Relaxed structures: I4/mmm BaO2(110) on Pnnm OsSb2(010)

6 cells of BaO2(110) on 6 of OsSb2(010), with [1-11] along [102]; the film is strained by +4.1% and +1.0% in the plane and −1.0% along its normal. The learned potential PET-MAD placed the film on the substrate, for up to three pairs of terminations. DFT then relaxed up to 6 Å on each side of the interface, with the rest of the substrate held and the rest of the film rigid, and the same atoms of each slab alone.

The interface (42 Ba, 84 O, 42 Os and 84 Sb atoms), relaxed in r2SCAN+rVV10:
252
Lattice="6.4512 5.95 0 -6.4512 11.9001 0 0 0 56" pbc="T T F"
Sb -1.616 4.148 7.303
Sb 1.609 4.148 7.303
Sb -4.842 10.098 7.303
Sb -1.617 10.098 7.303
Sb 1.609 10.098 7.303
Sb -1.616 16.048 7.303
Os -0.002 5.864 8.539
Os 3.224 5.864 8.539
Os -3.227 11.814 8.539
Os -0.002 11.814 8.539
Os 3.224 11.814 8.539
Os -0.002 17.764 8.539
Sb 1.611 1.901 9.258
Sb -1.615 7.851 9.258
Sb 1.611 7.851 9.258
Sb 4.836 7.851 9.258
Sb -1.615 13.801 9.258
Sb 1.611 13.801 9.258
Sb -0.002 4.85 10.834
Sb 3.224 4.85 10.834
Sb -3.227 10.8 10.834
Sb -0.002 10.8 10.834
Sb 3.224 10.8 10.834
Sb -0.002 16.75 10.834
Os 1.61 2.957 11.738
Os -1.616 8.907 11.738
Os 1.61 8.907 11.738
Os 4.835 8.907 11.738
Os -1.616 14.857 11.738
Os 1.61 14.857 11.738
Sb 0 1.079 12.691
Sb -3.226 7.029 12.691
Sb 0 7.029 12.691
Sb 3.226 7.029 12.691
Sb -3.226 12.979 12.691
Sb 0 12.979 12.691
Sb -1.613 4.054 14.147
Sb 1.613 4.054 14.147
Sb -4.838 10.004 14.147
Sb -1.613 10.004 14.147
Sb 1.613 10.004 14.147
Sb -1.613 15.954 14.147
Os 0 0 15.095
Os -3.226 5.95 15.095
Os 0 5.95 15.095
Os 3.226 5.95 15.095
Os -3.226 11.9 15.095
Os 0 11.9 15.095
Sb 1.613 1.896 16.043
Sb -1.613 7.846 16.043
Sb 1.613 7.846 16.043
Sb 4.838 7.846 16.043
Sb -1.613 13.796 16.043
Sb 1.613 13.796 16.043
Sb 0 4.871 17.498
Sb 3.226 4.871 17.498
Sb -3.226 10.821 17.498
Sb 0 10.821 17.498
Sb 3.226 10.821 17.498
Sb 0 16.771 17.498
Os -1.613 2.975 18.446
Os 1.613 2.975 18.446
Os -4.838 8.925 18.446
Os -1.613 8.925 18.446
Os 1.613 8.925 18.446
Os -1.613 14.875 18.446
Sb 0 1.079 19.394
Sb -3.226 7.029 19.394
Sb 0 7.029 19.394
Sb 3.226 7.029 19.394
Sb -3.226 12.979 19.394
Sb 0 12.979 19.394
Sb -1.613 4.054 20.85
Sb 1.613 4.054 20.85
Sb -4.838 10.004 20.85
Sb -1.613 10.004 20.85
Sb 1.613 10.004 20.85
Sb -1.613 15.954 20.85
Os 0 0 21.798
Os -3.226 5.95 21.798
Os 0 5.95 21.798
Os 3.226 5.95 21.798
Os -3.226 11.9 21.798
Os 0 11.9 21.798
Sb 1.613 1.896 22.746
Sb -1.613 7.846 22.746
Sb 1.613 7.846 22.746
Sb 4.838 7.846 22.746
Sb -1.613 13.796 22.746
Sb 1.613 13.796 22.746
Sb 0 4.871 24.201
Sb 3.226 4.871 24.201
Sb -3.226 10.821 24.201
Sb 0 10.821 24.201
Sb 3.226 10.821 24.201
Sb 0 16.771 24.201
Os 1.611 8.938 25.148
Os -1.613 2.987 25.157
Os 1.612 2.99 25.16
Os -4.841 8.938 25.154
Os -1.612 8.936 25.153
Os -1.614 14.889 25.156
Sb -0.001 1.102 26.085
Sb -0.004 7.048 26.074
Sb 3.225 7.048 26.074
Sb -3.226 7.051 26.073
Sb -3.227 12.998 26.075
Sb -0.006 13.001 26.073
Sb -1.616 4.051 27.605
Sb 1.613 4.068 27.604
Sb -4.848 10.008 27.593
Sb -1.62 9.988 27.604
Sb 1.605 10.03 27.564
Sb -1.612 15.96 27.602
Os -0.004 0.079 28.381
Os -3.23 6.021 28.363
Os -0.016 6.029 28.373
Os 3.23 6.033 28.373
Os -3.227 11.959 28.358
Os -0.016 11.972 28.367
Sb 1.635 1.837 29.544
Sb 1.599 7.835 29.464
Sb 1.59 13.738 29.522
Sb -1.633 7.782 29.585
Sb 4.837 7.778 29.584
Sb -1.624 13.725 29.558
Ba -1.597 4.244 32.802
O 4.203 5.978 32.841
O -3.31 10.95 32.85
Ba -0.487 11.198 32.804
Ba -5.886 12.137 32.833
Ba -2.697 15.137 32.832
O 0.908 3.024 32.94
O 1.214 4.464 32.866
O -1.158 6.98 32.896
Ba 1.641 7.18 32.922
O 4.446 7.415 32.938
Ba -3.706 8.234 32.884
O -0.881 8.421 32.927
O 2.054 9.968 32.908
O 2.315 11.421 32.873
O -3.076 12.408 32.909
O -0.075 13.918 32.927
O 0.119 15.376 32.876
O -1.739 3.506 35.446
O -1.445 4.964 35.439
O -0.652 10.448 35.435
O -0.368 11.908 35.441
O 0.706 0.996 35.461
Ba 1.089 3.738 35.485
O 3.923 3.979 35.457
O 1.498 6.474 35.513
Ba 4.341 6.701 35.495
O -3.872 7.481 35.486
Ba -1.05 7.705 35.5
O 1.787 7.932 35.5
O -3.597 8.941 35.491
Ba 2.179 10.691 35.474
O -6.022 11.435 35.452
Ba -3.189 11.673 35.471
O -2.807 14.42 35.464
Ba 0.017 14.652 35.478
O 0.915 3.018 38.138
Ba -1.585 4.239 38.136
O 1.282 4.464 38.136
O 4.141 5.994 38.138
O -1.235 6.985 38.138
Ba 1.641 7.214 38.136
O 4.507 7.439 38.136
Ba -3.735 8.206 38.136
O -0.869 8.43 38.136
O 1.99 9.96 38.138
O -3.386 10.952 38.138
Ba -0.509 11.181 38.136
O 2.357 11.405 38.136
Ba -5.885 12.172 38.136
O -3.019 12.397 38.136
O -0.16 13.927 38.138
Ba -2.66 15.147 38.136
O 0.206 15.372 38.136
O 0.744 0.993 40.789
O -1.773 3.514 40.791
Ba 1.103 3.743 40.789
O 3.97 3.968 40.789
O -1.406 4.959 40.789
O 1.453 6.489 40.791
Ba 4.329 6.718 40.789
O -3.923 7.481 40.791
Ba -1.047 7.71 40.789
O 1.819 7.935 40.789
O -3.557 8.926 40.789
O -0.698 10.456 40.791
Ba 2.178 10.685 40.789
O -6.074 11.448 40.791
Ba -3.197 11.677 40.789
O -0.331 11.901 40.789
O -2.848 14.423 40.791
Ba 0.028 14.652 40.789
O 0.915 3.018 43.445
Ba -1.585 4.239 43.443
O 1.282 4.464 43.442
O 4.141 5.994 43.445
O -1.235 6.985 43.445
Ba 1.641 7.214 43.443
O 4.507 7.439 43.442
Ba -3.735 8.206 43.443
O -0.869 8.43 43.442
O 1.99 9.96 43.445
O -3.386 10.952 43.445
Ba -0.509 11.181 43.443
O 2.357 11.405 43.442
Ba -5.885 12.172 43.443
O -3.019 12.397 43.442
O -0.16 13.927 43.445
Ba -2.66 15.147 43.443
O 0.206 15.372 43.442
O 0.699 1.003 46.132
O -1.736 3.505 46.13
Ba 1.098 3.738 46.1
O 3.924 3.978 46.132
O -1.452 4.97 46.132
O 1.49 6.48 46.13
Ba 4.323 6.713 46.1
O -3.886 7.472 46.13
Ba -1.053 7.705 46.1
O 1.774 7.945 46.132
O -3.602 8.937 46.132
O -0.661 10.447 46.13
Ba 2.173 10.68 46.1
O -6.037 11.438 46.13
Ba -3.203 11.671 46.1
O -0.376 11.912 46.132
O -2.811 14.413 46.13
Ba 0.022 14.646 46.1
O 0.953 3.006 48.687
Ba -1.594 4.233 48.703
O 1.224 4.471 48.69
O 4.179 5.981 48.687
O -1.197 6.973 48.687
Ba 1.631 7.208 48.703
O 4.45 7.446 48.69
Ba -3.745 8.2 48.703
O -0.926 8.438 48.69
O 2.028 9.948 48.687
O -3.348 10.94 48.687
Ba -0.519 11.175 48.703
O 2.299 11.413 48.69
Ba -5.895 12.166 48.703
O -3.077 12.404 48.69
O -0.122 13.915 48.687
Ba -2.67 15.141 48.703
O 0.149 15.379 48.69

The strained slab of I4/mmm BaO2(110) alone (42 Ba and 84 O atoms), relaxed in r2SCAN+rVV10:
126
Lattice="6.4512 5.95 0 -6.4512 11.9001 0 0 0 30.24" pbc="T T F"
O 0.969 3.011 7.221
Ba -1.588 4.239 7.22
O 1.224 4.481 7.22
O 4.195 5.986 7.221
O -1.181 6.977 7.221
Ba 1.638 7.215 7.22
O 4.448 7.457 7.219
Ba -3.738 8.206 7.22
O -0.928 8.448 7.219
O 2.045 9.952 7.221
O -3.332 10.944 7.221
Ba -0.513 11.18 7.22
O 2.298 11.423 7.22
Ba -5.888 12.172 7.22
O -3.077 12.414 7.22
O -0.106 13.919 7.221
Ba -2.663 15.149 7.22
O 0.148 15.39 7.219
O 0.705 1.006 9.796
O -1.729 3.513 9.799
Ba 1.102 3.746 9.806
O 3.931 3.981 9.796
O -1.445 4.973 9.796
O 1.496 6.488 9.799
Ba 4.328 6.721 9.806
O -3.88 7.479 9.799
Ba -1.048 7.713 9.806
O 1.78 7.948 9.796
O -3.596 8.939 9.796
O -0.654 10.454 9.799
Ba 2.177 10.688 9.806
O -6.03 11.446 9.799
Ba -3.198 11.68 9.806
O -0.37 11.914 9.796
O -2.804 14.421 9.799
Ba 0.027 14.654 9.806
O 0.919 3.026 12.47
Ba -1.58 4.247 12.468
O 1.286 4.471 12.468
O 4.145 6.001 12.47
O -1.231 6.993 12.47
Ba 1.645 7.222 12.468
O 4.512 7.446 12.468
Ba -3.731 8.213 12.468
O -0.864 8.438 12.468
O 1.994 9.968 12.47
O -3.381 10.96 12.47
Ba -0.505 11.188 12.468
O 2.361 11.413 12.468
Ba -5.881 12.18 12.468
O -3.015 12.405 12.468
O -0.156 13.935 12.47
Ba -2.656 15.155 12.468
O 0.211 15.38 12.468
O 0.748 1 15.121
O -1.769 3.522 15.123
Ba 1.108 3.751 15.121
O 3.974 3.975 15.121
O -1.402 4.967 15.121
O 1.457 6.497 15.123
Ba 4.333 6.726 15.121
O -3.919 7.489 15.123
Ba -1.043 7.717 15.121
O 1.824 7.942 15.121
O -3.552 8.934 15.121
O -0.693 10.464 15.123
Ba 2.183 10.692 15.121
O -6.069 11.455 15.123
Ba -3.193 11.684 15.121
O -0.327 11.909 15.121
O -2.844 14.43 15.123
Ba 0.032 14.659 15.121
O 0.919 3.026 17.777
Ba -1.58 4.247 17.775
O 1.286 4.471 17.774
O 4.145 6.001 17.777
O -1.231 6.993 17.777
Ba 1.645 7.222 17.775
O 4.512 7.446 17.774
Ba -3.731 8.213 17.775
O -0.864 8.438 17.774
O 1.994 9.968 17.777
O -3.381 10.96 17.777
Ba -0.505 11.188 17.775
O 2.361 11.413 17.774
Ba -5.881 12.18 17.775
O -3.015 12.405 17.774
O -0.156 13.935 17.777
Ba -2.656 15.155 17.775
O 0.211 15.38 17.774
Ba 1.102 3.746 20.432
Ba 4.327 6.721 20.432
Ba -1.048 7.712 20.432
Ba 2.177 10.687 20.432
Ba -3.199 11.679 20.432
Ba 0.027 14.654 20.432
O 0.703 1.011 20.464
O -1.732 3.513 20.462
O 3.929 3.986 20.464
O -1.447 4.978 20.464
O 1.494 6.488 20.462
O -3.882 7.479 20.462
O 1.778 7.953 20.464
O -3.598 8.944 20.464
O -0.656 10.454 20.462
O -6.032 11.446 20.462
O -0.372 11.919 20.464
O -2.807 14.421 20.462
O 0.957 3.014 23.019
Ba -1.59 4.241 23.034
O 1.228 4.478 23.021
O 4.183 5.989 23.019
O -1.193 6.98 23.019
Ba 1.635 7.216 23.034
O 4.454 7.453 23.021
Ba -3.74 8.207 23.034
O -0.922 8.445 23.021
O 2.033 9.955 23.019
O -3.343 10.947 23.019
Ba -0.515 11.182 23.034
O 2.304 11.42 23.021
Ba -5.891 12.174 23.034
O -3.072 12.412 23.021
O -0.118 13.922 23.019
Ba -2.665 15.149 23.034
O 0.153 15.387 23.021
